Relaxed surfaces of Ba2GeSiNB (Imm2)

Miller indices refer to the conventional cell with roughly a = 5.0 Å, b = 54.6 Å, c = 4.3 Å. A slab's termination, or an adsorbate's site, needn't be the most stable one. Unless it was free, the lattice is the bulk crystal's, which may come from another functional.

A (010) slab (4 B, 8 Ba, 4 Ge, 4 N and 4 Si atoms), relaxed in r2SCAN+rVV10 with the first 11 atoms held:
24
Lattice="4.2866 0 0 0 5.0019 0 0 0 40.1556" pbc="T T F"
Ge 4.282 0 11.915
Ge 2.141 0 13.458
Ba 4.285 2.501 14.374
Ba 2.137 0 17.032
Si 4.28 2.501 17.988
Si 2.137 2.501 19.362
Ba 4.28 0 20.33
Ba 2.137 2.501 22.958
Si 4.28 0 23.926
Si 2.137 0 25.301
Ba 4.28 2.501 26.256
N 3.459 0 7.827
B 0.601 0 7.906
B 2.749 1.245 7.868
N 1.317 1.252 7.904
B 0.603 2.501 7.897
N 3.456 2.501 7.902
N 1.317 3.75 7.904
B 2.749 3.757 7.868
Ba 2.137 2.501 11.048
Ba 2.155 0 28.915
Ge 0.014 2.501 29.831
Ge 2.157 2.501 31.356
Ba 0.014 0 32.252

A (121) slab (16 B, 32 Ba, 16 Ge, 16 N and 16 Si atoms), relaxed in r2SCAN+rVV10 with the first 35 atoms held:
96
Lattice="6.5874 0 0 -0.5043 27.6805 0 0 0 28.7462" pbc="T T F"
N 2.921 27.472 11.948
Si 3.298 15.916 12.068
B 4.334 27.44 12.215
Ge 1.901 5.328 12.456
Ba 5.194 6.238 12.565
N 0.577 27.377 12.753
Ba 1.903 8.878 12.874
Ge 0.003 23.311 12.946
Si 5.197 9.827 12.986
Ba 3.303 24.188 13.042
B 1.979 27.345 13.02
N 4.817 27.281 13.561
Ba 3.807 2.73 13.778
Si 1.903 17.089 13.846
B -0.353 27.249 13.83
Ge 0.507 3.605 13.89
Ba 5.197 18.038 13.958
Ba 1.9 20.678 14.274
Ge 5.194 21.587 14.382
N 2.479 27.186 14.365
B 3.894 27.152 14.649
Si 3.802 11 14.764
Ba 0.509 11.962 14.878
Ba 3.802 14.572 15.187
N 0.131 27.089 15.18
Si 0.509 15.533 15.3
B 1.545 27.058 15.447
Ge 5.699 4.945 15.689
Ba 2.405 5.855 15.797
N 4.375 26.994 15.985
Ba 5.701 8.495 16.106
Si 2.408 9.444 16.218
Ge 3.801 22.928 16.178
Ba 0.514 23.805 16.274
B 5.777 26.963 16.252
Ba 6.023 12.643 8.351
Ba -0.315 23.627 8.508
N 1.435 25.419 8.485
Si 2.646 11.829 8.68
Ba 2.754 15.295 8.658
N 5.706 26.099 8.958
B 2.632 25.181 9.131
B 0.516 26.289 9.141
Ba 1.482 6.438 9.173
Si 5.982 16.022 9.157
Ge 4.767 5.628 9.459
Ba 4.658 9.206 9.581
Ge 3.091 23.111 9.688
N 3.356 26.273 9.835
Si 1.358 10.211 9.867
B 4.783 26.56 9.889
N 1.029 27.088 10.329
Ba 0.043 2.792 10.548
Ba 1.423 18.371 10.591
B 2.434 27.019 10.623
Ge 3.343 4.005 10.715
Si 4.711 17.34 10.687
Ba 4.819 20.866 11.079
N 5.252 27.342 11.119
Ge 1.475 21.943 11.231
B 0.089 27.28 11.377
Si -0.04 11.339 11.557
Ba 3.311 12.413 11.749
Ba 0.043 14.814 12.039
Ba 0.969 2.169 16.842
N 2.018 26.895 16.792
Si 5.769 16.724 17.032
Ge 4.301 3.267 17.094
Ba 2.394 17.832 17.129
B 3.44 26.766 17.078
Ba 5.665 20.272 17.462
N -0.34 26.633 17.569
Ge 2.439 21.334 17.707
B 1.076 26.408 17.79
Si 1.056 10.601 17.926
Ba 4.342 11.595 18.215
Si 4.372 15.239 18.389
N 3.878 26.331 18.382
Ba 1.071 14.194 18.479
B 5.312 26.002 18.557
Ge 2.797 4.473 18.824
N 1.556 25.469 18.753
B 2.952 25.423 19.146
Ba 6.134 5.41 19.169
Si 6.317 9.016 19.171
B 0.538 24.585 19.365
Ba 2.873 8.168 19.455
N 5.817 25.066 19.466
Ge 1.095 22.45 19.571
Ba 4.516 1.428 19.799
Ge 1.449 2.762 19.979
Si 3.072 16.485 19.954
Ba 4.389 23.24 20.431
Ba -0.302 17.194 20.487
Ge -0.225 20.522 20.559
Ba 2.955 19.765 20.859

A (181) slab (16 B, 32 Ba, 16 Ge, 16 N and 16 Si atoms), relaxed in r2SCAN+rVV10 with the first 35 atoms held:
96
Lattice="6.5874 0 0 1.2763 30.4158 0 0 0 28.7393" pbc="T T F"
Si 2.794 11.754 11.943
N 2.357 29.311 12.316
Ba 4.693 8.952 12.417
Ba 6.087 12.629 12.357
B 3.76 29.195 12.559
Si 1.399 9.816 12.826
Si 0.895 17.818 13.014
N 6.597 28.962 13.052
B 1.427 28.846 13.297
Ba 4.188 18.681 13.423
Ba 2.794 15.004 13.482
Ge 1.901 4.327 13.831
N 4.26 28.616 13.783
Si 6.087 15.879 13.897
B 5.675 28.493 14.042
Ge 5.581 24.002 14.144
Ba 5.194 5.155 14.224
Ba 3.807 1.443 14.256
Ba 2.294 24.803 14.515
N 1.912 28.264 14.525
Ge 0.507 2.237 14.64
Ba 0.891 21.082 14.564
B 3.326 28.149 14.769
Si 6.592 10.361 14.885
Ge 4.186 21.911 14.956
Ba 3.298 11.236 15.299
N 6.155 27.917 15.258
Ba 1.903 7.559 15.358
B 7.558 27.802 15.501
Si 5.197 8.422 15.767
Si 4.693 16.425 15.956
N 3.808 27.569 15.994
B 5.225 27.453 16.239
Ba 6.592 13.611 16.424
Ba 1.399 17.288 16.365
Ba 2.629 4.59 8.009
Ba 4.139 8.334 8.08
Ge 0.832 7.492 8.234
Ge 5.969 5.551 8.689
N 6.237 1.482 9.176
N 1.957 2.423 9.236
Si 5.355 13.202 9.309
Ba 2.235 14.083 9.272
B 1.038 1.304 9.353
Ba 0.83 10.542 9.392
B 5.323 0.746 9.922
B 3.148 2.312 9.949
Si 4.113 11.264 9.95
N 3.896 1.063 10.02
N 1.553 0.186 10.239
Si 3.527 19.111 10.338
Ba 6.976 20.016 10.304
B 2.953 0.114 10.532
Ba 5.519 16.384 10.457
Ge 4.547 6.04 10.767
N 7.056 30.11 10.887
Si 2.223 17.229 11.03
Ba 6.662 3.263 11.092
B 1.887 29.969 11.099
Ge 1.798 25.125 11.319
Ba 1.364 6.765 11.387
Ba 3.698 22.397 11.481
Ge 3.51 3.848 11.609
Ba 5.251 26.181 11.567
N 4.713 29.62 11.579
B 6.139 29.567 11.814
Ge 6.989 23.199 12.06
Ge 5.664 3.033 16.715
N 1.45 27.126 16.669
Si 3.348 14.504 16.848
B 2.863 26.82 16.796
Ba 0.853 0.042 17.175
Ge 2.825 22.512 17.166
Ba 2.375 3.849 17.273
N 5.661 26.602 17.342
Ge 4.268 1.109 17.449
Ba 4.695 19.622 17.414
B 7.087 26.264 17.445
Ba 6.1 23.142 17.495
N 3.347 25.667 17.483
B 2.31 24.653 17.748
Si 3.87 9.03 17.757
B 4.727 25.608 17.928
Ge 1.466 20.421 17.987
N 7.606 25.078 17.991
Ba 0.572 9.899 18.324
Si 2.555 7.153 18.447
Ba 5.696 6.242 18.476
Si 1.984 15.066 18.828
Ba 5.257 15.891 19.406
Ba 3.849 12.254 19.519
Si 0.706 13.159 19.497
Ge 6.622 21.055 20.047
Ba 3.39 22.194 20.382
Ge 5.18 19.123 20.593
Ba 1.911 18.276 20.678

A (011) slab (12 B, 24 Ba, 12 Ge, 12 N and 12 Si atoms), relaxed in r2SCAN+rVV10 with the first 26 atoms held:
72
Lattice="5.0019 0 0 -2.501 27.5719 0 0 0 28.1337" pbc="T T F"
Ba 2.501 24.116 11.687
Ba 0 2.791 12.174
Ge 2.501 5.208 12.374
B -1.24 27.196 12.491
B 1.24 27.196 12.491
Ba 2.501 8.772 12.648
Si 0 11.095 12.829
Ba 0 14.68 13.108
N 0 27.141 13.198
N 2.501 27.141 13.192
Si 2.501 17.015 13.29
Ba 2.501 20.618 13.576
Ge 0 23.069 13.765
Ge 2.501 3.504 14.389
Ba 0 5.955 14.583
B 0 27.03 14.623
B 2.501 27.03 14.624
Si 0 9.558 14.859
Ba 2.501 11.893 15.041
Si 2.501 15.479 15.32
N -1.252 26.974 15.337
N 1.252 26.974 15.337
Ba 0 17.801 15.502
Ge 0 21.365 15.784
Ba 2.501 23.783 15.96
Ba 0 2.458 16.447
Ba 0 4.014 6.835
Ge 2.501 5.891 7.824
Ba 2.501 9.338 8.139
Ba 0 15.139 8.658
Si 0 11.494 8.836
Ba 2.501 20.861 8.982
B 1.323 1.977 9.088
B 3.679 1.977 9.088
Ge 2.501 3.787 9.102
N 2.501 1.126 9.341
Si 2.501 17.334 9.271
N 0 1.402 9.433
Ge 0 23.002 9.609
Ba 0 6.36 10.201
B 2.501 0.229 10.424
B 0 0.312 10.424
Si 0 9.947 10.629
Ba 2.501 12.356 10.814
Si 2.501 15.857 11.114
N -1.262 27.467 11.067
N 1.262 27.467 11.067
Ba 0 18.231 11.252
Ge 0 21.615 11.603
Ge 2.501 4.974 16.565
B -1.238 26.663 16.786
B 1.238 26.663 16.786
Ba 2.501 8.322 16.887
Si 0 10.698 17.034
Ba 0 14.176 17.313
N 0 26.419 17.441
N 2.501 26.49 17.441
Si 2.501 16.555 17.52
Ba 2.501 20.007 17.866
Ge 0 22.33 18.089
Ge 2.501 3.66 18.567
B 0 25.718 18.821
B 2.501 25.803 18.815
Si 0 9.201 18.861
Ba 0 5.738 19.266
Si 2.501 14.983 19.295
N -1.263 25.397 19.373
N 1.263 25.397 19.373
Ba 2.501 11.396 19.498
Ge 0 20.747 19.871
Ba 0 17.124 19.991
Ba 2.501 23.503 20.515

A (161) slab (16 B, 32 Ba, 16 Ge, 16 N and 16 Si atoms), relaxed in r2SCAN+rVV10 with the first 42 atoms held:
96
Lattice="6.5874 0 0 -1.513 29.1712 0 0 0 27.6065" pbc="T T F"
Ba 1.396 6.646 11.466
Si 2.794 11.892 11.599
N 4.26 28.853 11.729
Ba 0.009 2.956 11.872
Ba -0.5 12.804 11.923
B -0.912 28.757 11.999
Si 0.895 18.033 12.053
Ge 3.296 3.785 12.175
Ba 4.693 9.152 12.353
Ba 4.188 18.933 12.373
N 1.912 28.578 12.503
Ge -1.006 24.299 12.554
Si 1.399 10.052 12.672
Ba 2.794 15.281 12.803
Ba 2.294 25.133 12.842
B 3.326 28.488 12.757
Si -0.5 16.193 13.127
Ba 0.891 21.437 13.266
N -0.432 28.307 13.267
B 0.971 28.217 13.52
Ge 4.186 22.3 13.572
N 3.808 28.034 14.034
Ge 1.901 4.693 14.226
B -1.362 27.944 14.289
Ba 5.194 5.556 14.533
Si 0.004 10.802 14.666
N 1.471 27.764 14.796
Ba 3.807 1.866 14.939
Ba 3.298 11.715 14.99
Si 4.693 16.943 15.12
B 2.886 27.668 15.067
Ge 0.507 2.695 15.242
Ba 1.903 8.062 15.42
Ba 1.399 17.844 15.44
Ge 2.792 23.21 15.621
N -0.877 27.489 15.57
Si 5.197 8.963 15.739
B 0.536 27.399 15.824
Ba 0.004 14.191 15.87
Ba -0.495 24.044 15.909
Si 3.298 15.104 16.194
Ba 4.69 20.347 16.333
Ba 2.5 3.882 8.246
Ba 4.142 7.655 8.207
Ge 0.718 6.781 8.34
N 4.33 2.082 8.429
Ba 2.264 13.793 8.694
Si 5.426 12.88 8.804
N 1.992 1.397 8.904
B 5.574 2.215 8.936
B 3.39 1.233 9.111
Ge 5.919 4.783 9.119
Ba 0.409 19.922 9.139
Ba 0.813 10.143 9.204
Si 3.549 19.007 9.25
Ge 1.853 25.147 9.648
N 6.233 1.156 9.748
Si 4.109 11.079 9.678
Ba 5.528 16.285 9.659
B 1.09 0.85 9.794
Ba -1.266 26.268 9.81
Si 2.228 17.218 10.135
Ba 3.744 22.431 10.081
N 3.889 0.393 10.248
B 5.282 0.379 10.52
Ge 0.441 23.318 10.558
N 0.003 29.165 10.966
Ge 4.624 5.694 11.094
B 1.435 29.074 11.197
N 3.353 27.211 16.327
Ge 1.471 21.178 16.628
B 4.761 27.117 16.611
N 0.983 27.007 17.133
Ge 5.649 3.688 17.233
B 2.414 26.937 17.372
Ba 2.354 4.594 17.697
Si 3.868 9.775 17.655
N -1.375 26.599 17.87
Ba 0.846 0.847 18.086
Ba 0.568 10.694 18.135
Si 1.978 15.876 18.12
Ge 4.229 1.867 18.164
B 0.025 26.661 18.234
Si 2.552 7.986 18.543
Ba 5.259 16.762 18.601
Ge 0.062 22.001 18.594
Ba 5.688 7.069 18.657
N 2.914 26.458 18.662
B 4.275 25.838 18.751
Si 0.693 14.051 18.975
Ba 3.838 13.151 19.094
Ba 3.456 23.007 19.187
B 1.766 26.396 19.397
Ge 5.298 20.075 19.451
Ba 1.927 19.272 19.576
N 0.484 26.501 19.579

A (110) slab (12 B, 24 Ba, 12 Ge, 12 N and 12 Si atoms), relaxed in r2SCAN+rVV10 with the first 27 atoms held:
72
Lattice="4.2866 0 0 2.1433 27.602 0 0 0 30.4602" pbc="T T F"
Ba 4.272 3.573 12.597
N 1.251 0.453 12.881
B 2.688 0.453 12.881
Ba 2.129 24.935 13.165
Ba 4.285 21.608 13.468
Si 4.28 18.009 13.795
Si 2.137 16.64 13.92
B 0.548 0.567 14.137
N 3.403 0.566 14.125
Ba 2.137 13.059 14.246
Ba 4.28 9.775 14.545
Ge 4.284 6.215 14.868
Ge 2.139 4.679 15.008
N 1.257 0.68 15.372
B 2.686 0.68 15.372
Ge 4.282 24.283 15.736
Ge 2.141 22.747 15.876
Ba 2.137 19.187 16.199
Ba 4.28 15.903 16.498
B 0.548 0.792 16.607
N 3.403 0.793 16.619
Si 4.28 12.321 16.824
Si 2.137 10.953 16.949
Ba 2.142 7.354 17.276
Ba 4.272 4.026 17.579
N 1.251 0.906 17.863
B 2.688 0.906 17.863
Ba 2.417 24.386 7.861
N 3.359 26.72 8.097
B 4.7 26.52 8.249
Ba 4.391 20.87 8.502
Si 4.276 17.475 9.091
Ba 2.135 12.817 9.229
Si 2.134 16.236 9.213
N 5.517 27.237 9.237
B 2.666 27.268 9.183
Ba 4.279 9.24 9.536
Ge 2.134 4.646 10.262
Ge 4.278 6.028 10.293
N 1.235 0.099 10.406
B 2.666 0.053 10.393
Ge 4.36 23.674 10.644
Ge 2.213 22.159 10.789
Ba 2.141 18.795 11.321
B 0.541 0.309 11.611
N 3.391 0.326 11.647
Si 4.279 11.902 11.682
Ba 4.279 15.369 11.652
Si 2.136 10.568 11.796
Ba 2.137 7.168 12.52
Ba 4.282 21.806 18.225
Ba 2.135 25.464 18.227
Si 4.28 18.379 18.95
B 0.549 1.085 19.144
N 3.397 1.061 19.088
Ba 2.135 13.549 19.133
Si 2.137 17.038 19.063
Ba 4.278 10.134 19.418
Ge 2.083 5.299 19.921
Ge 4.238 6.776 19.963
N 1.254 1.362 20.334
B 2.691 1.356 20.369
Ge 2.137 22.923 20.46
Ge 4.28 24.302 20.512
Ba 2.137 19.702 21.208
N 3.409 1.73 21.502
B 0.491 1.938 21.477
Ba 4.28 16.111 21.509
Si 4.278 12.64 21.57
Si 2.135 11.385 21.678
Ba 2.091 7.921 22.263
Ba 2.704 3.698 22.745

A (130) slab (12 B, 24 Ba, 12 Ge, 12 N and 12 Si atoms), relaxed in r2SCAN+rVV10 with the first 24 atoms held:
72
Lattice="4.2866 0 0 2.1433 28.494 0 0 0 29.4594" pbc="T T F"
Ba 2.129 28.106 12.725
Ge 4.284 8.654 12.85
Ba 4.28 18.478 12.761
B 0.548 2.966 13.117
N 3.403 2.963 13.105
Ge 2.139 7.166 13.256
Ba 4.285 24.883 13.605
Si 4.28 15.009 13.708
Si 2.137 13.683 14.07
N 1.257 3.293 14.313
B 2.686 3.293 14.313
Si 4.28 21.396 14.557
Si 2.137 20.071 14.919
Ba 2.142 10.197 15.021
Ge 4.282 27.913 15.37
B 0.548 3.619 15.509
N 3.403 3.622 15.521
Ge 2.141 26.425 15.777
Ba 4.272 6.974 15.901
Ba 2.137 16.601 15.866
N 1.251 3.951 16.726
B 2.688 3.951 16.726
Ba 4.28 13.42 16.734
Ba 2.137 22.977 16.718
Ba 5.036 26.468 7.743
Ba 4.343 17.254 7.953
Ba 2.245 21.99 8.265
Ge 4.279 7.133 8.407
Ge 2.167 5.811 8.85
Si 4.283 13.988 9.166
Si 2.14 12.743 9.443
N 5.548 28.141 9.55
Si 4.361 20.021 9.644
B 2.641 27.97 9.752
Ba 2.134 9.102 9.887
Si 2.209 18.812 10.006
B 2.699 0.707 10.125
N 1.257 0.701 10.185
Ge 5.172 24.441 10.248
Ge 3.074 25.949 10.458
B 0.553 1.739 10.884
N 3.401 1.758 10.915
Ba 2.141 15.548 11.161
Ba 4.322 5.451 11.308
N 1.25 2.522 11.924
B 2.687 2.453 11.945
Ba 4.282 12.094 11.933
Ba 2.206 21.702 11.923
Ba 4.282 19.75 17.562
Ba 4.273 0.907 17.738
Ge 4.332 10.042 17.659
N 3.39 4.285 17.923
B 0.541 4.313 17.952
Ge 2.197 8.57 18.115
Ba 4.28 25.807 18.242
Si 4.284 16.387 18.644
Si 2.141 15.061 19.001
N 1.233 4.722 19.106
B 2.665 4.779 19.109
Si 4.281 22.574 19.441
Ba 2.21 11.603 19.653
Si 2.138 21.284 19.657
Ge 2.132 0.056 20.135
B 0.521 5.369 20.233
N 3.372 5.394 20.174
Ge 2.133 27.157 20.328
Ba 2.141 18.052 20.688
B 2.556 6.273 21.027
Ba 4.566 8.437 21.032
N 1.213 6.1 21.207
Ba 4.295 14.674 21.532
Ba 2.138 23.973 21.523

A (150) slab (12 B, 24 Ba, 12 Ge, 12 N and 12 Si atoms), relaxed in r2SCAN+rVV10 with the first 24 atoms held:
72
Lattice="4.2866 0 0 2.1433 30.1991 0 0 0 29.0547" pbc="T T F"
N 1.257 7.249 12.453
B 2.686 7.249 12.453
Ba 2.142 0.321 12.857
Ba 4.28 24.063 13.047
Ba 4.28 17.633 13.224
Ba 4.272 11.136 13.432
N 3.403 7.768 13.593
B 4.835 7.763 13.582
Ge 2.139 3.594 14.116
Si 4.28 27.23 14.354
Si 4.28 20.789 14.536
N 1.251 8.285 14.729
B 2.688 8.285 14.729
Ge 4.284 14.379 14.705
Ge 4.284 2.19 14.754
Si 2.137 25.98 14.923
Si 2.137 19.538 15.105
Ge 2.139 12.975 15.343
N 3.403 8.802 15.866
B 4.835 8.807 15.877
Ba 4.272 5.433 16.027
Ba 2.137 29.136 16.234
Ba 2.137 22.706 16.412
Ba 2.142 16.249 16.602
N 1.208 5.183 7.789
B 2.451 5.214 8.159
Ba 4.3 28.535 8.318
Ba 4.285 10.377 8.379
Ba 4.281 22.153 8.493
Ba 4.28 15.824 8.652
B 0.558 5.675 8.951
N 3.403 5.629 9.071
Ge 2.165 1.361 9.604
Si 4.281 25.174 9.808
Si 4.28 18.849 10.007
N 1.246 6.191 10.164
B 2.678 6.207 10.2
Si 2.137 23.903 10.305
Ge 2.16 30.179 10.255
Ge 4.283 12.783 10.372
Si 2.137 17.582 10.471
Ge 2.14 11.266 10.753
B 0.549 6.741 11.306
N 3.402 6.727 11.319
Ba 4.296 3.285 11.372
Ba 2.138 27.032 11.67
Ba 2.137 20.684 11.854
Ba 2.139 14.425 12.146
N 1.251 9.254 17.027
B 2.683 9.247 17.061
Ba 2.135 2.139 17.358
Ba 4.28 26.064 17.601
Ba 4.28 19.705 17.787
N 3.391 9.574 18.249
Ba 4.264 12.981 18.155
B 4.826 9.467 18.291
Ge 2.119 5.223 18.552
Si 4.281 29.156 18.992
Ge 4.281 16.466 19.177
Si 4.28 22.831 19.156
Ge 4.275 3.927 19.256
Si 2.138 27.889 19.443
N 1.245 9.45 19.529
B 2.685 9.428 19.557
Si 2.137 21.555 19.637
Ge 2.135 15.084 19.812
B 4.751 8.864 20.659
N 3.389 9.095 20.716
Ba 4.28 0.713 20.798
Ba 2.137 24.581 20.967
Ba 2.138 18.111 21.095
Ba 2.695 6.794 21.394

A (100) slab (20 B, 40 Ba, 20 Ge, 20 N and 20 Si atoms), relaxed in r2SCAN+rVV10 with the first 48 atoms held:
120
Lattice="4.2866 0 0 0 54.9768 0 0 0 29.5573" pbc="T T F"
N 1.251 0 12.902
B 2.688 0 12.902
Ba 4.272 3.133 12.902
Ba 2.142 6.474 12.902
Si 2.137 10.088 12.902
Si 4.28 11.462 12.902
Ba 4.28 15.058 12.902
Ba 2.137 18.356 12.902
Ge 2.141 21.931 12.902
Ge 4.282 23.473 12.902
B 0.543 27.488 12.902
N 3.4 27.488 12.902
Ge 4.282 31.504 12.902
Ge 2.141 33.046 12.902
Ba 2.137 36.621 12.902
Ba 4.28 39.919 12.902
Si 4.28 43.515 12.902
Si 2.137 44.889 12.902
Ba 2.142 48.503 12.902
Ba 4.272 51.844 12.902
B 2.692 27.488 14.142
B 0.548 0 14.163
N 3.403 0 14.15
N 1.26 27.488 14.154
N 1.257 0 15.403
B 2.686 0 15.403
Ge 2.139 4.015 15.403
Ge 4.284 5.558 15.403
Ba 4.28 9.132 15.403
Ba 2.137 12.43 15.403
Si 2.137 16.026 15.403
Si 4.28 17.401 15.403
Ba 4.285 21.015 15.403
Ba 2.129 24.356 15.403
B 0.544 27.488 15.403
N 3.395 27.488 15.403
Ba 2.129 30.621 15.403
Ba 4.285 33.962 15.403
Si 4.28 37.576 15.403
Si 2.137 38.95 15.403
Ba 2.137 42.547 15.403
Ba 4.28 45.845 15.403
Ge 4.284 49.419 15.403
Ge 2.139 50.961 15.403
B 0.548 0 16.643
N 3.403 0 16.655
N 1.26 27.488 16.651
B 2.692 27.488 16.664
Ba 0.267 51.764 7.573
Ba 2.135 36.428 7.906
Ba 4.279 40.07 7.88
Ba 2.246 48.202 7.902
N 1.215 54.067 8.017
Ge 4.284 31.705 8.163
Si 4.278 43.498 8.185
Si 2.134 44.747 8.17
B 2.555 53.856 8.153
Ge 2.143 33.069 8.317
B 0.522 54.516 9.148
N 3.373 54.482 9.2
Ba 2.44 24.865 10.187
Si 4.279 37.599 10.24
Si 2.136 38.946 10.237
Ba 2.142 30.131 10.277
Ge 0.067 49.284 10.3
Ge 2.215 50.81 10.28
N 3.375 27.403 10.398
N 1.234 54.833 10.407
B 2.665 54.795 10.388
Ge 2.136 4.161 10.524
Ba 4.28 9.021 10.458
Ba 2.137 12.573 10.48
Si 2.137 16.1 10.527
Si 4.28 17.367 10.543
Ba 0.018 20.954 10.456
B 0.416 26.976 10.475
Ba 2.136 42.425 10.532
Ba 4.284 45.876 10.5
Ge 4.282 5.567 10.588
Ba 4.284 34.061 10.6
N 1.248 27.43 11.648
B 2.693 27.471 11.628
B 0.54 54.941 11.622
N 3.39 54.952 11.663
Ba 4.285 3.06 17.658
Ge 2.14 21.874 17.747
Ba 2.139 48.3 17.698
Si 2.137 10.142 17.761
Si 4.28 11.405 17.763
Ba 4.28 14.926 17.817
Ba 2.135 36.534 17.787
Ba 4.279 39.969 17.815
N 1.253 0.003 17.904
Ba 2.136 6.614 17.895
Ba 2.136 18.476 17.851
Ge 4.28 23.257 17.875
B 0.548 27.627 17.943
N 3.398 27.63 17.896
Ge 4.235 31.661 17.868
Ba 4.283 51.866 17.883
B 2.688 54.966 17.918
Ge 2.102 33.132 18.023
Si 4.279 43.465 18.062
Si 2.136 44.815 18.07
N 1.264 27.876 19.118
B 2.629 28.064 19.08
B 0.542 54.961 19.156
N 3.397 54.959 19.176
Ge 4.282 49.277 20.013
Si 4.279 37.578 20.149
Ge 2.139 50.673 20.122
Si 2.136 38.84 20.157
Ba 4.242 34.059 20.416
Ba 2.136 42.314 20.415
Ba 4.279 45.939 20.434
N 1.264 54.942 20.411
Ba 0.539 29.737 20.504
B 2.702 54.91 20.504
B 0.31 54.886 21.401
N 3.355 54.885 21.761

A (141) slab (16 B, 32 Ba, 16 Ge, 16 N and 16 Si atoms), relaxed in r2SCAN+rVV10 with the first 35 atoms held:
96
Lattice="6.5874 0 0 2.285 28.2487 0 0 0 28.4823" pbc="T T F"
N 5.825 25.216 11.951
Ba 4.811 12.404 12.111
Ge 6.203 19.466 12.114
B 7.243 25.153 12.214
Ba 6.71 6.262 12.329
Si 1.517 13.346 12.334
Ba 2.027 0.051 12.524
Si 3.416 7.192 12.549
Ge 5.314 0.908 12.735
N 3.488 25.029 12.738
B 4.903 24.963 13.017
N 7.727 24.84 13.537
B 2.554 24.778 13.799
Ge 4.809 20.592 14.052
Si 6.71 14.308 14.235
Ba 8.11 21.452 14.248
N 5.383 24.653 14.326
Si 2.022 8.154 14.45
Ba 3.416 15.238 14.455
B 6.786 24.592 14.587
Ge 3.918 2.033 14.676
Ba 5.315 9.097 14.673
Ba 0.624 2.925 14.887
Ba 6.707 17.824 15.071
N 3.036 24.466 15.118
Ba 2.022 11.654 15.278
Ge 3.414 18.716 15.281
B 4.453 24.403 15.382
Ba 3.921 5.512 15.497
Si 5.315 12.596 15.501
Si 0.627 6.442 15.717
Ba 8.11 27.549 15.692
Ge 2.524 0.158 15.903
N 7.286 24.279 15.905
B 2.114 24.213 16.184
N 4.386 26.447 7.947
Ba 2.361 16.697 8.054
Ba 4.258 10.592 8.276
Si 5.552 15.868 8.307
Ba 6.32 4.47 8.445
Si 0.833 9.757 8.541
B 5.517 26.223 8.514
Ba 5.737 19.354 8.634
Ge 2.992 3.683 8.702
Ba 7.527 13.158 8.883
N 8.594 26.511 8.896
B 3.387 26.278 8.997
Ba 2.87 7.077 9.108
Ba 5.034 0.712 9.239
Ge 2.443 19.986 9.21
Si 4.256 14.123 9.3
Si 6.146 8 9.523
N 6.304 25.94 9.62
Ge 1.699 1.844 9.705
B 7.764 25.928 9.838
N 3.928 25.725 10.37
B 5.334 25.617 10.647
Ge 7.656 21.217 10.903
Ba 4.323 22.205 11.034
Si 2.86 15.025 11.104
N 8.174 25.416 11.159
Si 4.745 8.916 11.329
Ba 6.214 16.063 11.421
B 2.989 25.389 11.403
Ge 6.729 2.821 11.534
Ba 1.49 9.935 11.68
Ba 3.517 3.783 11.882
Ba 2.971 18.436 11.948
N 4.932 24.109 16.707
B 6.353 24.023 17.005
Ge 2.054 19.748 17.184
Si 3.956 13.565 17.332
Ba 5.221 20.718 17.412
Si 5.876 7.444 17.537
N 2.574 23.857 17.482
B 3.98 23.739 17.739
Ge 1.088 1.343 17.778
Ba 7.207 14.501 17.77
Ba 2.572 8.409 17.911
Ba 4.372 2.262 18.17
Ge 7.147 18.003 18.209
N 6.802 23.621 18.303
Si 2.676 11.842 18.37
Si 4.561 5.752 18.604
Ba 5.817 10.951 18.617
B 8.243 23.463 18.577
Ba 1.116 4.864 18.816
Ba 3.863 17.068 18.805
Ba 5.143 26.678 18.802
N 4.488 23.116 18.935
Ge 8.576 27.861 18.88
B 5.907 22.834 19.199
B 3.455 22.418 19.709
N 2.151 22.859 19.741
Ge 7.208 17.056 20.334
Ba 7.722 20.671 20.585
